Relaxed structures: amorphous Ge31Se37Te32

A learned potential made each cell by melting and quenching, and DFT then relaxed it at 0 K.

A cell of the glass, with its volume free (Ge31Se37Te32), relaxed in r2SCAN+rVV10:
100
Lattice="14.7118 0 0 0 14.7118 0 0 0 14.7118" pbc="T T T"
Te 1.987 5.135 0.245
Ge 0.137 6.966 0.329
Te 4.974 13.134 1.037
Te 9.196 6.444 1.462
Ge 10.292 1.855 1.582
Te 7.696 13.711 1.669
Te 7.268 8.352 1.779
Te 12.469 0.415 2.013
Se 11.26 4.028 2.003
Te 11.151 12.61 1.988
Te 14.4 3.097 2.307
Se 3.881 2.185 2.437
Se 9.078 10.08 2.434
Se 13.821 7.187 2.467
Se 2.933 8.367 2.569
Te 0.387 11.01 2.654
Se 1.423 14.037 2.772
Te 5.793 5.637 2.994
Ge 1.693 1.676 3.134
Te 8.163 2.15 3.098
Ge 9.266 4.558 3.327
Ge 7.711 11.773 3.399
Ge 0.746 8.545 3.518
Se 5.512 10.819 3.654
Ge 12.829 11.737 3.782
Ge 4.358 3.778 4.13
Ge 3.94 6.981 4.212
Se 5.399 14.233 4.688
Ge 13.401 2.553 4.782
Te 11.733 9.546 4.787
Te 2.309 5.132 5.067
Ge 0.92 13.861 5.099
Se 8.73 12.574 5.415
Se 9.426 5.386 5.565
Se 13.377 13.176 5.612
Se 13.167 4.765 5.706
Te 10.962 1.43 5.848
Te 1.309 1.7 5.753
Se 6.005 3.268 5.787
Ge 5.957 9.786 5.753
Se 8.101 8.75 5.902
Te 0.801 8.295 6.044
Ge 9.624 10.537 6.211
Se 4.616 7.917 6.275
Se 2.227 12.311 6.325
Ge 6.251 0.988 6.387
Ge 11.089 3.963 6.544
Ge 4.458 13.148 6.56
Ge 13.261 9.463 7.086
Te 8.61 1.044 7.523
Se 11.835 7.463 7.624
Se 5.443 11.234 7.553
Se 4.851 0.135 8.17
Se 13.836 2.089 8.282
Te 10.52 10.84 8.655
Te 0.834 5.917 8.93
Ge 10.486 4.02 9.023
Te 7.935 4.698 9.238
Se 4.427 5.596 9.31
Se 6.93 8.471 9.281
Se 2.849 2.577 9.398
Ge 13.128 6.761 9.449
Te 8.42 12.362 9.514
Ge 0.659 3.357 9.576
Se 12.376 13.829 10.018
Se 10.571 1.93 10.123
Te 1.862 13.851 10.34
Ge 12.92 1.425 10.413
Ge 5.23 7.389 10.58
Se 11.769 5.242 10.672
Ge 7.122 10.392 10.675
Te 0.697 11.377 10.729
Te 7.049 1.521 10.855
Se 13.527 8.609 10.957
Ge 3.984 3.983 11.207
Se 3.531 8.905 11.168
Te 9.846 7.775 11.378
Te 4.785 11.205 11.474
Ge 8.142 5.66 11.654
Ge 13.415 12.704 11.822
Te 14.53 3.002 11.999
Te 1.731 5.463 12.164
Te 6.504 13.881 12.224
Te 11.146 11.648 12.522
Se 6.14 6.421 12.607
Ge 12.161 7.97 12.805
Te 8.3 9.584 12.86
Ge 1.739 14.051 12.936
Ge 8.086 2.243 13.152
Se 9.296 4.275 13.155
Se 14.137 14.254 13.507
Se 2.893 1.318 13.571
Se 12.934 6.021 13.88
Ge 5.034 0.365 14.005
Se 9.941 0.995 14.065
Se 1.262 8.831 14.143
Se 2.542 12.167 14.127
Te 11.877 9.881 14.518
Ge 0.173 11.034 14.454
Se 6.194 2.358 14.628

A cell of the glass, with its volume free (Ge31Se37Te32), relaxed in r2SCAN+rVV10:
100
Lattice="14.6869 0 0 0 14.6869 0 0 0 14.6869" pbc="T T T"
Ge 5.363 12.997 0.14
Te 12.896 1.157 0.339
Ge 7.922 1.378 0.427
Se 11.499 7.495 0.431
Te 5.489 8.234 0.445
Ge 10.445 5.461 0.858
Te 1.015 1.096 1.018
Te 3.253 4.891 1.253
Te 11.386 10.987 1.397
Ge 13.867 4.875 1.629
Se 6.594 14.453 1.57
Se 4.034 11.78 1.712
Se 8.288 5.881 1.774
Se 3.546 1.115 2.185
Se 14.49 7.057 2.354
Se 9.039 1.968 2.488
Se 11.753 4.289 2.472
Se 8.018 10.431 2.746
Te 10.868 13.366 2.837
Ge 3.065 13.668 2.963
Ge 8.06 4.013 3.22
Te 5.235 7.913 3.164
Se 0.292 3.555 3.333
Se 5.701 3.849 3.449
Te 0.404 13.432 3.466
Ge 5.724 10.494 3.999
Te 1.783 9.663 4.104
Ge 0.188 5.755 4.294
Ge 9.382 11.778 4.254
Ge 8.631 8.559 4.449
Te 13.679 9.898 4.387
Se 3.777 13.299 5.235
Te 11.48 1.269 5.318
Te 9.394 4.792 5.3
Ge 1.724 12.016 5.269
Se 2.221 6.199 5.434
Se 10.452 10.048 5.412
Ge 5.272 3.558 5.763
Te 7.881 13.229 5.768
Ge 13.242 13.934 5.847
Se 3.159 2.49 5.891
Se 13.117 6.141 5.853
Se 6.735 9.232 6.167
Ge 13.988 8.326 6.464
Se 5.52 5.798 6.587
Se 6.639 1.862 6.679
Ge 1.868 4.255 6.805
Te 14.111 3.184 6.917
Ge 8.501 3.238 7.157
Ge 1.705 8.665 7.308
Ge 7.15 11.284 7.333
Te 0.303 0.648 7.459
Te 10.41 1.541 7.835
Te 1.022 11.426 7.815
Te 11.674 12.879 7.817
Se 12.243 8.8 8.025
Te 4.79 12.162 8.101
Ge 13.171 10.924 8.55
Te 8.827 6.925 8.739
Ge 4.617 5.813 8.793
Se 2.38 4.947 9.031
Ge 7.946 4.532 9.184
Se 8.516 10.578 9.18
Se 4.721 8.139 9.363
Te 3.31 0.464 9.482
Te 0.577 7.969 9.892
Se 5.784 4.242 10.089
Te 9.351 12.806 10.069
Te 14.525 3.315 10.639
Se 5.138 11.637 10.594
Se 9.037 3.136 10.756
Te 12.287 1.831 10.889
Ge 2.974 8.176 11.033
Te 14.028 10.397 10.984
Ge 1.666 1.494 11.238
Ge 9.714 7.142 11.194
Se 11.837 6.189 11.374
Ge 4.605 13.871 11.357
Se 6.566 0.436 11.618
Se 10.092 9.337 11.907
Se 0.63 14.165 11.892
Se 3.425 6.204 12.274
Ge 8.004 13.36 12.3
Te 12.072 12.439 12.383
Ge 13.193 0.14 12.687
Se 3.058 2.767 12.671
Se 7.965 6.432 12.701
Te 2.933 10.214 12.666
Ge 12.229 8.211 12.774
Ge 8.479 4.156 12.866
Se 3.544 13.737 13.482
Te 6.952 11.353 13.595
Te 9.725 0.083 13.701
Se 10.53 3.741 13.914
Se 14.376 4.579 13.994
Se 6.688 3.157 14.109
Te 1.273 8.785 14.371
Ge 1.687 3.374 14.516
Ge 3.236 7.057 14.492
Te 13.557 11.713 14.67

A cell of the glass, with its volume free (Ge31Se37Te32), relaxed in r2SCAN+rVV10:
100
Lattice="14.8026 0 0 0 14.8026 0 0 0 14.8026" pbc="T T T"
Ge 13.888 3.767 0.132
Ge 5.747 6.554 0.215
Te 12.996 10.12 0.374
Ge 1.646 12.511 0.351
Ge 7.484 3.161 0.494
Se 14.428 13.794 0.482
Se 5.875 10.82 0.695
Se 5.403 4.265 0.76
Se 0.602 7.267 0.81
Te 10.51 11.289 0.772
Te 2.919 1.438 1.213
Te 7.329 12.665 1.69
Te 11.798 6.108 1.875
Se 4.556 7.735 1.876
Ge 13.505 8.13 1.969
Se 9.032 3.636 2.241
Se 2.007 11.062 2.198
Ge 6.288 9.279 2.437
Se 14.568 3.089 2.601
Te 8.788 8.461 2.828
Ge 13.995 14.004 2.817
Te 9.787 14.628 2.82
Te 12.44 1.339 3.074
Ge 10.579 12.038 3.273
Ge 13.458 5.018 3.577
Se 6.097 1.717 3.708
Ge 2.332 12.515 4.007
Ge 7.512 3.606 4.053
Ge 6.303 12.345 4.117
Se 1.105 14.57 4.084
Te 2.892 3.825 4.238
Te 12.971 12.099 4.232
Se 6.612 5.75 4.254
Se 4.343 13.744 4.307
Te 0.899 6.242 4.386
Te 13.996 8.672 4.43
Se 5.521 10.153 4.51
Ge 8.07 0.714 4.706
Te 9.473 10.16 4.818
Ge 4.551 5.331 5.45
Se 1.739 10.964 5.694
Se 8.834 2.669 5.826
Te 12.284 4.684 5.847
Se 3.557 7.533 5.812
Te 7.659 13.402 6.11
Ge 14.614 5.384 6.782
Te 3.838 14.204 7.517
Ge 2.932 11.752 7.589
Se 0.069 14.67 7.638
Te 11.793 10.851 7.747
Te 5.274 4.582 7.821
Te 6.792 6.857 7.92
Ge 4.578 8.23 7.912
Se 0.886 3.682 8.047
Se 0.177 7.411 7.982
Se 4.989 10.588 7.953
Te 11.61 1.946 8.098
Te 11.661 13.59 8.407
Se 10.192 7.771 8.6
Ge 14.148 1.897 8.675
Te 7.894 0.886 8.773
Se 8.068 11.658 9.048
Se 1.259 11.392 9.254
Se 8.779 4.375 9.545
Se 12.591 5 9.461
Ge 9.29 13.657 9.511
Ge 0.942 13.701 9.63
Se 3.214 7.76 9.832
Ge 11.366 9.435 9.831
Se 3.155 14.579 9.998
Ge 10.466 5.93 10.054
Ge 14.112 6.754 10.103
Ge 9.786 2.137 10.307
Ge 14.564 1.617 11.118
Ge 6.153 5.443 11.117
Se 13.289 8.721 11.091
Se 6.894 8.805 11.075
Ge 7.964 10.943 11.292
Se 14.342 14.067 11.508
Ge 4.574 8.694 11.621
Te 2.252 2.166 11.763
Se 5.578 3.24 11.859
Te 0.958 6.107 11.986
Te 12.64 3.043 12.14
Te 10.32 10.231 12.052
Te 9.594 13.919 12.131
Te 3.84 11.112 12.247
Ge 7.646 1.955 12.254
Se 10.517 6.553 12.316
Ge 8.217 5.886 12.692
Se 7.337 12.834 12.651
Se 4.418 6.63 12.973
Te 1.278 10.765 13.231
Se 9.009 3.751 13.57
Ge 13.817 6.344 13.92
Te 1.804 3.378 14.224
Se 7.101 0.975 14.583
Te 12.23 1.774 14.612
Te 3.699 14.078 14.623
Se 7.943 7.285 14.679

A cell of the glass, with its volume free (Ge31Se37Te32), relaxed in r2SCAN+rVV10:
100
Lattice="14.7187 0 0 0 14.7187 0 0 0 14.7187" pbc="T T T"
Ge 0.499 12.446 0.268
Se 7.639 14.468 0.482
Ge 5.328 11.259 0.619
Ge 11.967 13.545 0.873
Te 5.32 5.334 1.096
Se 1.935 14.24 1.132
Te 6.568 2.895 1.338
Se 1.559 4.213 1.252
Te 10.799 6.88 1.334
Se 3.445 7.761 1.607
Ge 1.634 9.35 1.572
Se 13.413 1.215 1.679
Se 13.574 11.793 1.785
Te 7.703 11.875 1.783
Se 14.603 7.787 2.12
Te 4.543 1.209 2.158
Se 10.225 2.921 2.276
Ge 1.75 6.335 2.504
Te 7.57 9.044 2.784
Ge 0.503 0.289 2.886
Ge 11.29 4.941 2.982
Te 4.558 11.282 3.134
Se 13.643 4.587 3.223
Te 10.617 13.798 3.224
Te 1.842 11.211 3.338
Ge 11.69 1.387 3.379
Se 11.543 9.671 3.569
Se 1.502 2.017 4.223
Se 7.387 5.597 4.339
Ge 9.41 9.451 4.523
Te 7.284 14.462 4.597
Ge 4.924 0.759 4.733
Se 14.63 13.55 4.659
Ge 7.908 3.273 5.003
Te 2.177 5.662 4.966
Se 10.867 5.268 5.319
Ge 12.954 4.12 5.45
Se 12.455 1.795 5.612
Se 9.059 11.572 5.6
Te 5.532 8.691 5.807
Ge 1.369 0.287 5.867
Te 1.836 8.347 5.935
Te 12.749 9.558 5.938
Se 5.288 2.827 5.989
Se 3.554 14.01 6.006
Ge 7.424 6.921 6.284
Se 9.473 8.095 6.486
Se 11.889 13.526 6.679
Ge 11.022 11.343 7.006
Te 14.688 5.082 7.182
Te 7.665 14.311 7.309
Se 1.759 10.917 7.486
Se 8.444 3.438 7.555
Ge 6.633 1.907 7.8
Ge 0.075 9.101 7.906
Ge 7.296 10.216 7.91
Te 0.495 0.878 8.223
Te 4.318 7.924 8.249
Se 5.428 11.864 8.516
Ge 13.21 13.927 8.625
Te 7.419 5.85 8.682
Ge 3.635 10.393 8.91
Se 11.479 8.019 9.217
Te 3.078 4.329 9.274
Te 9.706 11.436 9.31
Te 13.452 4.406 9.669
Se 14.044 11.928 9.665
Se 5.649 1.309 9.88
Te 6.642 8.391 10.067
Se 0.57 8.089 10.157
Ge 13.229 6.938 10.382
Te 11.853 0.25 10.643
Se 10.294 3.907 10.845
Ge 4.782 3.315 10.889
Ge 10.514 9.486 10.861
Se 3.058 10.207 11.159
Ge 1.262 3.84 11.292
Ge 13.05 12.856 11.608
Se 7.864 13.412 11.646
Se 6.517 4.641 11.851
Ge 5.393 10.792 11.918
Se 8.781 8.622 12.057
Te 8.412 2.856 12.24
Te 1.932 6.231 12.661
Se 12.535 6.977 12.692
Te 12.189 10.614 12.685
Ge 11.353 4.803 12.814
Ge 6.323 0.116 13.046
Te 3.456 2.331 13.006
Se 14.543 13.854 13.177
Se 10.749 0.72 13.418
Te 13.37 3.305 13.383
Ge 9.21 13.712 13.531
Te 4.387 12.957 13.593
Se 5.439 9.325 14.057
Se 1.566 10.47 14.182
Ge 3.267 4.635 14.295
Te 9.309 5.224 14.413
Ge 14.407 5.648 14.38
Te 9.957 11.371 14.639

A cell of the glass, with its volume free (Ge31Se37Te32), relaxed in r2SCAN+rVV10:
100
Lattice="14.7677 0 0 0 14.7677 0 0 0 14.7677" pbc="T T T"
Te 8.039 6.177 0.233
Ge 2.873 13.439 0.221
Te 2.896 7.466 0.312
Se 10.024 10.549 0.536
Se 12.683 1.526 0.723
Se 7.19 12.856 0.691
Te 1.5 3.369 0.895
Ge 13.454 8.05 0.881
Ge 0.246 1.054 1.053
Se 2.698 11.402 1.401
Se 4.606 5.104 1.675
Te 9.407 4.328 1.778
Te 5.322 9.175 1.767
Ge 6.858 0.196 1.926
Te 3.883 0.365 1.964
Ge 6.205 6.77 2.101
Ge 8.503 11.483 2.081
Se 9.583 0.991 2.64
Te 1.118 7.465 2.617
Te 12.108 9.467 2.722
Ge 11.983 0.996 2.919
Se 14.307 4.295 3.328
Se 7.208 10.017 3.379
Te 12.943 13.237 3.353
Te 0.619 14.637 3.373
Ge 7.717 4.281 3.798
Se 5.632 3.065 3.867
Se 9.91 12.182 4.018
Se 7.171 6.546 4.253
Ge 9.298 14.4 4.574
Te 12.737 2.643 4.811
Te 2.572 6.792 4.949
Te 13.396 8.193 4.86
Ge 1.105 4.638 5.126
Te 11.102 6.649 5.077
Te 3.603 12.897 5.054
Te 2.501 2.404 5.167
Se 7.091 14.377 5.37
Ge 6.7 1.969 5.698
Se 8.683 3.31 5.767
Te 4.856 10.646 6.109
Ge 12.747 13.471 6.144
Se 0.641 10.862 6.29
Te 10.902 0.554 6.443
Se 8.198 9.333 6.631
Ge 1.79 12.848 6.913
Te 0.045 0.041 7.025
Te 14.245 4.823 7.18
Se 11.831 11.583 7.241
Ge 3.58 2.941 7.459
Se 10.898 6.223 7.545
Se 5.601 1.775 7.804
Te 3.554 5.517 7.992
Ge 9.105 7.689 8.118
Ge 13.872 10.738 8.117
Se 8.454 12.72 8.325
Te 6.938 6.285 8.362
Ge 4.019 10.788 8.59
Ge 7.969 10.456 8.74
Se 3.098 12.945 8.935
Ge 1.293 4.566 9.02
Se 13.466 8.576 8.966
Se 9.175 2.643 9.066
Se 2.32 9.15 9.084
Se 2.102 2.274 9.214
Ge 8.141 4.654 9.885
Te 12.72 3.024 10.037
Se 9.532 9.131 9.971
Te 14.59 12.374 10.069
Te 5.883 10.195 10.253
Se 11.144 14.305 10.251
Ge 9.067 13.24 10.565
Ge 1.167 10.207 10.892
Se 9.781 5.955 11.074
Ge 12.106 11.451 11.103
Ge 8.387 1.955 11.209
Ge 3.711 4.935 11.248
Te 1.079 5.62 11.347
Se 6.621 3.565 11.365
Se 7.383 14.642 11.491
Te 13.73 8.951 11.665
Ge 11.209 4.186 11.813
Te 14.017 1.519 11.921
Se 9.04 11.46 12.103
Se 2.818 10.835 12.486
Te 4.98 6.86 12.579
Ge 11.724 0.083 12.661
Se 9.935 2.504 12.943
Se 4.457 13.777 13.246
Te 2.943 2.87 13.299
Se 12.55 12.458 13.298
Te 12.564 5.1 13.843
Te 11.399 7.619 13.899
Ge 10.057 12.744 14.019
Ge 5.756 4.675 14.132
Se 0.759 14.231 14.135
Ge 4.725 1.153 14.335
Se 14.345 10.04 14.35
Ge 1.942 9.845 14.48
Se 6.936 1.772 14.716

A cell of the glass, with its volume free (Ge31Se37Te32), relaxed in r2SCAN+rVV10:
100
Lattice="14.6438 0 0 0 14.6438 0 0 0 14.6438" pbc="T T T"
Ge 9.072 14.642 0.602
Te 11.38 1.078 0.763
Te 5.174 6.204 0.781
Se 2.023 12.42 1.121
Te 0.357 1.494 1.187
Ge 0.147 10.951 1.221
Te 12.675 12.604 1.347
Se 11.909 9.1 1.504
Te 9.135 4.488 1.569
Te 0.77 5.516 1.606
Se 8.416 10.315 1.638
Ge 6.514 4.443 2.177
Ge 1.987 7.977 2.172
Te 5.576 1.989 2.413
Te 7.976 14.099 2.919
Ge 13.864 14.54 2.936
Te 11.332 7.113 2.963
Te 7.906 8.212 2.969
Se 0.462 9.544 3.119
Se 2.089 4.054 3.321
Te 4.671 10.83 3.408
Ge 9.233 11.783 3.377
Ge 13.487 5.789 3.487
Te 11.446 0.554 3.845
Se 12.664 3.612 3.763
Se 3.439 7.55 3.996
Ge 10.161 3.853 4.144
Te 11.747 11.59 4.241
Se 1.055 13.723 4.25
Se 6.164 5.061 4.468
Te 4.663 13.251 4.617
Ge 6.663 9.695 4.682
Ge 6.174 2.715 4.914
Ge 2.117 5.788 4.925
Se 14.602 6.623 5.418
Se 8.168 11.357 5.474
Ge 12.141 9.249 5.779
Te 10.07 5.959 5.872
Te 8.454 2.132 6.115
Se 6.256 7.996 6.301
Ge 0.704 0.043 6.409
Se 4.661 1.638 6.494
Se 0.7 2.446 6.479
Ge 11.597 0.109 6.585
Se 14.313 10.315 6.593
Se 3.108 5.335 7.028
Ge 3.874 12.47 6.989
Se 11.689 2.455 7.226
Ge 2.857 2.989 7.283
Se 3.163 10.207 7.262
Ge 8.773 4.412 7.514
Se 10.571 10.162 7.512
Se 13.524 13.781 7.552
Se 6.481 4.937 7.912
Ge 5.183 9.208 8.015
Se 2.293 13.932 8.008
Te 10.013 13.353 8.339
Se 6.863 10.859 8.571
Ge 13.863 9.914 8.832
Te 5.536 13.045 8.878
Se 11.772 8.802 9.033
Ge 10.81 2.256 9.382
Se 8.864 0.825 9.465
Se 3.393 2.724 9.604
Se 9.866 4.401 9.738
Se 8.527 7.643 9.662
Ge 6.572 6.357 9.841
Se 4.578 7.7 9.786
Se 14.402 4.597 9.921
Se 0.877 8.573 9.969
Se 14.025 11.859 10.279
Ge 8.466 9.916 10.639
Te 12.486 0.975 10.904
Ge 1.851 4.006 10.889
Se 7.64 12.967 11.196
Ge 0.997 10.518 11.338
Ge 13.582 3.159 11.661
Te 6.79 4.552 11.746
Ge 9.551 14.424 11.849
Te 2.212 14.229 12.013
Te 3.203 11.648 12.131
Te 2.675 6.041 12.309
Ge 5.808 0.584 12.534
Se 1.029 2.572 12.676
Te 11.877 9.984 12.66
Te 6.89 9.493 12.794
Ge 4.738 4.757 13.3
Ge 7.32 11.988 13.323
Se 8.116 1.363 13.443
Te 11.857 4.063 13.355
Te 14.576 9.397 13.649
Se 13.606 13.135 13.552
Te 13.366 6.348 13.666
Te 4.268 2.325 14.124
Te 8.966 6.802 14.223
Ge 11.286 7.945 14.171
Se 9.497 12.479 14.26
Ge 0.985 14.046 14.343
Te 5.418 13.309 14.433
Te 2.981 8.857 14.626
